Relaxed surfaces of CoFe6Ge (P4/mmm)

Miller indices refer to the conventional cell with roughly a = 4.1 Å, c = 5.8 Å. A slab's termination, or an adsorbate's site, needn't be the most stable one. Unless it was free, the lattice is the bulk crystal's, which may come from another functional.

A (112) slab (5 Co, 30 Fe and 5 Ge atoms, net moment 91.3 μB), relaxed in r2SCAN:
40
Lattice="5.7517 0 0 0 8.1265 0 0 0 22.3448" pbc="T T F"
Ge 2.876 2.102 6.915
Fe 0 2.031 7.129
Fe 1.53 8.11 7.111
Fe 4.222 8.11 7.111
Fe 1.428 4.147 7.169
Fe 4.324 4.147 7.169
Fe 0 6.189 7.154
Co 2.876 6.113 7.259
Ge 0 0.044 9.143
Fe 1.457 2.074 9.146
Fe 4.295 2.074 9.146
Co 0 4.064 9.139
Fe 2.876 4.058 9.146
Fe 1.413 6.07 9.116
Fe 4.339 6.07 9.116
Fe 2.876 0.01 9.174
Fe 1.439 4.009 11.13
Fe 4.313 4.009 11.13
Fe 1.439 0.031 11.215
Fe 4.313 0.031 11.215
Fe 0 2.02 11.172
Co 2.876 2.02 11.172
Fe 0 6.083 11.172
Ge 2.876 6.083 11.172
Fe 1.457 1.966 13.199
Fe 4.295 1.966 13.199
Ge 0 3.996 13.202
Fe 2.876 4.03 13.171
Fe 1.413 6.096 13.229
Fe 4.339 6.096 13.229
Co 0 8.103 13.206
Fe 2.876 8.109 13.198
Co 2.876 6.053 15.086
Fe 0 2.01 15.215
Fe 1.53 4.057 15.234
Fe 4.222 4.057 15.234
Fe 0 5.978 15.191
Fe 1.428 8.02 15.176
Fe 4.324 8.02 15.176
Ge 2.876 1.938 15.43

A (112) slab with CO2H added as an adsorbate (1 C, 10 Co, 60 Fe, 10 Ge, 1 H and 2 O atoms, net moment 181.3 μB), relaxed in r2SCAN with the first 48 atoms held:
84
Lattice="5.7517 8.1265 0 -5.7517 8.1265 0 0 0 22.3448" pbc="T T F"
Ge -2.876 10.229 5.665
Ge 2.876 10.229 5.665
Fe 0 2.031 5.879
Fe -1.428 4.147 5.919
Fe 1.428 4.147 5.919
Fe 0 6.189 5.904
Fe -4.222 8.11 5.861
Fe -1.53 8.11 5.861
Fe 1.53 8.11 5.861
Fe 4.222 8.11 5.861
Fe 0 10.157 5.879
Fe -1.428 12.274 5.919
Fe 1.428 12.274 5.919
Fe 0 14.315 5.904
Co -2.876 6.113 6.009
Co 2.876 6.113 6.009
Ge 0 0.044 7.893
Fe -1.457 2.074 7.896
Fe 1.457 2.074 7.896
Co 0 4.064 7.889
Fe -1.413 6.07 7.866
Fe 1.413 6.07 7.866
Fe -2.876 8.136 7.924
Fe 2.876 8.136 7.924
Ge 0 8.17 7.893
Fe -1.457 10.201 7.896
Fe 1.457 10.201 7.896
Fe -2.876 12.185 7.896
Co 0 12.19 7.889
Fe 2.876 12.185 7.896
Fe -1.413 14.197 7.866
Fe 1.413 14.197 7.866
Fe 0 2.02 9.922
Fe -1.439 4.009 9.88
Fe 1.439 4.009 9.88
Ge -2.876 6.083 9.922
Fe 0 6.083 9.922
Ge 2.876 6.083 9.922
Co -2.876 10.147 9.922
Fe 0 10.147 9.922
Co 2.876 10.147 9.922
Fe -1.439 12.136 9.88
Fe 1.439 12.136 9.88
Fe 0 14.21 9.922
Fe -4.313 8.158 9.965
Fe -1.439 8.158 9.965
Fe 1.439 8.158 9.965
Fe 4.313 8.158 9.965
Fe -2.871 8.105 11.944
Fe 2.871 8.105 11.944
Fe -1.445 10.089 11.928
Fe 1.445 10.089 11.927
Ge 0 12.129 11.949
Fe -2.875 12.156 11.934
Fe 2.876 12.155 11.934
Ge 0 3.997 11.97
Fe -1.419 6.085 11.971
Fe 1.419 6.085 11.97
Co 0 8.085 11.952
Fe -4.293 10.099 11.967
Fe 4.293 10.098 11.967
Fe -1.412 14.229 11.981
Fe 1.412 14.229 11.981
Co 0 16.239 11.959
Co -2.892 6.069 13.832
Co 2.893 6.069 13.831
Fe 0.002 5.932 13.935
Fe -4.326 8.036 13.928
Fe -1.406 7.989 13.921
Fe 1.407 7.989 13.92
Fe 4.326 8.036 13.928
Fe 0 10.125 13.94
Fe 0.001 1.983 13.981
Fe -1.501 12.188 13.981
Fe 1.503 12.189 13.981
Fe 0 14.13 13.962
Fe -1.62 4.065 14.065
Fe 1.621 4.066 14.063
Ge -2.793 10.04 14.134
Ge 2.793 10.039 14.134
O -0.01 3.36 15.481
C 0.009 4.677 15.478
O 0.018 5.161 16.731
H 0.031 6.127 16.673

A (112) slab with CO2H added as an adsorbate (1 C, 10 Co, 60 Fe, 10 Ge, 1 H and 2 O atoms, net moment 181.1 μB), relaxed in r2SCAN with the first 48 atoms held:
84
Lattice="5.7517 8.1265 0 -5.7517 8.1265 0 0 0 22.3448" pbc="T T F"
Ge -2.876 10.229 5.665
Ge 2.876 10.229 5.665
Fe 0 2.031 5.879
Fe -1.428 4.147 5.919
Fe 1.428 4.147 5.919
Fe 0 6.189 5.904
Fe -4.222 8.11 5.861
Fe -1.53 8.11 5.861
Fe 1.53 8.11 5.861
Fe 4.222 8.11 5.861
Fe 0 10.157 5.879
Fe -1.428 12.274 5.919
Fe 1.428 12.274 5.919
Fe 0 14.315 5.904
Co -2.876 6.113 6.009
Co 2.876 6.113 6.009
Ge 0 0.044 7.893
Fe -1.457 2.074 7.896
Fe 1.457 2.074 7.896
Co 0 4.064 7.889
Fe -1.413 6.07 7.866
Fe 1.413 6.07 7.866
Fe -2.876 8.136 7.924
Fe 2.876 8.136 7.924
Ge 0 8.17 7.893
Fe -1.457 10.201 7.896
Fe 1.457 10.201 7.896
Fe -2.876 12.185 7.896
Co 0 12.19 7.889
Fe 2.876 12.185 7.896
Fe -1.413 14.197 7.866
Fe 1.413 14.197 7.866
Fe 0 2.02 9.922
Fe -1.439 4.009 9.88
Fe 1.439 4.009 9.88
Ge -2.876 6.083 9.922
Fe 0 6.083 9.922
Ge 2.876 6.083 9.922
Co -2.876 10.147 9.922
Fe 0 10.147 9.922
Co 2.876 10.147 9.922
Fe -1.439 12.136 9.88
Fe 1.439 12.136 9.88
Fe 0 14.21 9.922
Fe -4.313 8.158 9.965
Fe -1.439 8.158 9.965
Fe 1.439 8.158 9.965
Fe 4.313 8.158 9.965
Fe -2.871 8.103 11.938
Co -0.012 8.073 11.943
Fe 2.868 8.118 11.937
Fe -1.445 10.086 11.917
Fe 1.423 10.086 11.9
Ge -0.002 12.136 11.912
Fe -2.846 12.167 11.915
Fe 2.841 12.158 11.927
Co 0.007 0.017 11.971
Ge 0.011 3.995 12.015
Fe -1.417 6.069 11.993
Fe 1.418 6.077 11.995
Fe -4.274 10.113 11.971
Fe 4.289 10.117 12
Fe 1.402 14.243 11.981
Fe -1.395 14.253 11.965
Co -2.9 6.06 13.84
Co 2.966 6.111 13.802
Fe -1.419 7.984 13.915
Fe 1.375 7.959 13.889
Fe -4.302 8.058 13.926
Fe 4.321 8.107 13.928
Fe -0.014 10.111 13.921
Fe 0.093 2.059 14.041
Fe -0.046 5.936 14.01
Fe -1.445 12.195 13.954
Fe 1.448 12.212 13.969
Fe -0.007 14.184 13.971
Fe -1.698 3.99 14.053
Fe 1.707 4.073 14.059
Ge 2.65 10.016 14.097
Ge -2.759 10.051 14.145
O -0.703 3.108 15.602
O 0.698 4.909 15.606
C 0.45 3.658 15.897
H 1.024 3.206 16.707

A (112) slab (10 Co, 60 Fe and 10 Ge atoms, net moment 181.5 μB), relaxed in r2SCAN with the first 48 atoms held:
80
Lattice="5.7517 8.1265 0 -5.7517 8.1265 0 0 0 22.3448" pbc="T T F"
Ge -2.876 10.229 5.665
Ge 2.876 10.229 5.665
Fe 0 2.031 5.879
Fe -1.428 4.147 5.919
Fe 1.428 4.147 5.919
Fe 0 6.189 5.904
Fe -4.222 8.11 5.861
Fe -1.53 8.11 5.861
Fe 1.53 8.11 5.861
Fe 4.222 8.11 5.861
Fe 0 10.157 5.879
Fe -1.428 12.274 5.919
Fe 1.428 12.274 5.919
Fe 0 14.315 5.904
Co -2.876 6.113 6.009
Co 2.876 6.113 6.009
Ge 0 0.044 7.893
Fe -1.457 2.074 7.896
Fe 1.457 2.074 7.896
Co 0 4.064 7.889
Fe -1.413 6.07 7.866
Fe 1.413 6.07 7.866
Fe -2.876 8.136 7.924
Fe 2.876 8.136 7.924
Ge 0 8.17 7.893
Fe -1.457 10.201 7.896
Fe 1.457 10.201 7.896
Fe -2.876 12.185 7.896
Co 0 12.19 7.889
Fe 2.876 12.185 7.896
Fe -1.413 14.197 7.866
Fe 1.413 14.197 7.866
Fe 0 2.02 9.922
Fe -1.439 4.009 9.88
Fe 1.439 4.009 9.88
Ge -2.876 6.083 9.922
Fe 0 6.083 9.922
Ge 2.876 6.083 9.922
Co -2.876 10.147 9.922
Fe 0 10.147 9.922
Co 2.876 10.147 9.922
Fe -1.439 12.136 9.88
Fe 1.439 12.136 9.88
Fe 0 14.21 9.922
Fe -4.313 8.158 9.965
Fe -1.439 8.158 9.965
Fe 1.439 8.158 9.965
Fe 4.313 8.158 9.965
Fe -2.876 8.107 11.949
Fe 2.876 8.106 11.949
Fe -4.295 10.092 11.95
Fe -1.458 10.092 11.949
Fe 1.458 10.091 11.95
Fe 4.294 10.092 11.95
Fe -2.876 12.156 11.918
Fe 2.876 12.156 11.918
Ge 0 3.995 11.951
Fe -1.414 6.095 11.977
Fe 1.413 6.095 11.976
Co 0 8.102 11.955
Ge 0 12.121 11.951
Fe -1.414 14.22 11.977
Fe 1.413 14.221 11.976
Co 0 16.228 11.956
Co -2.876 6.048 13.835
Co 2.875 6.047 13.834
Fe 0.001 5.973 13.936
Fe -4.325 8.016 13.926
Fe -1.425 8.015 13.925
Fe 1.425 8.015 13.925
Fe 4.326 8.014 13.925
Fe 0.001 14.101 13.936
Fe -0.002 2.006 13.962
Fe 1.531 4.05 13.98
Fe -1.532 4.052 13.981
Fe -0.001 10.132 13.962
Fe -1.531 12.178 13.98
Fe 1.532 12.178 13.979
Ge -2.876 10.058 14.18
Ge 2.876 10.058 14.181
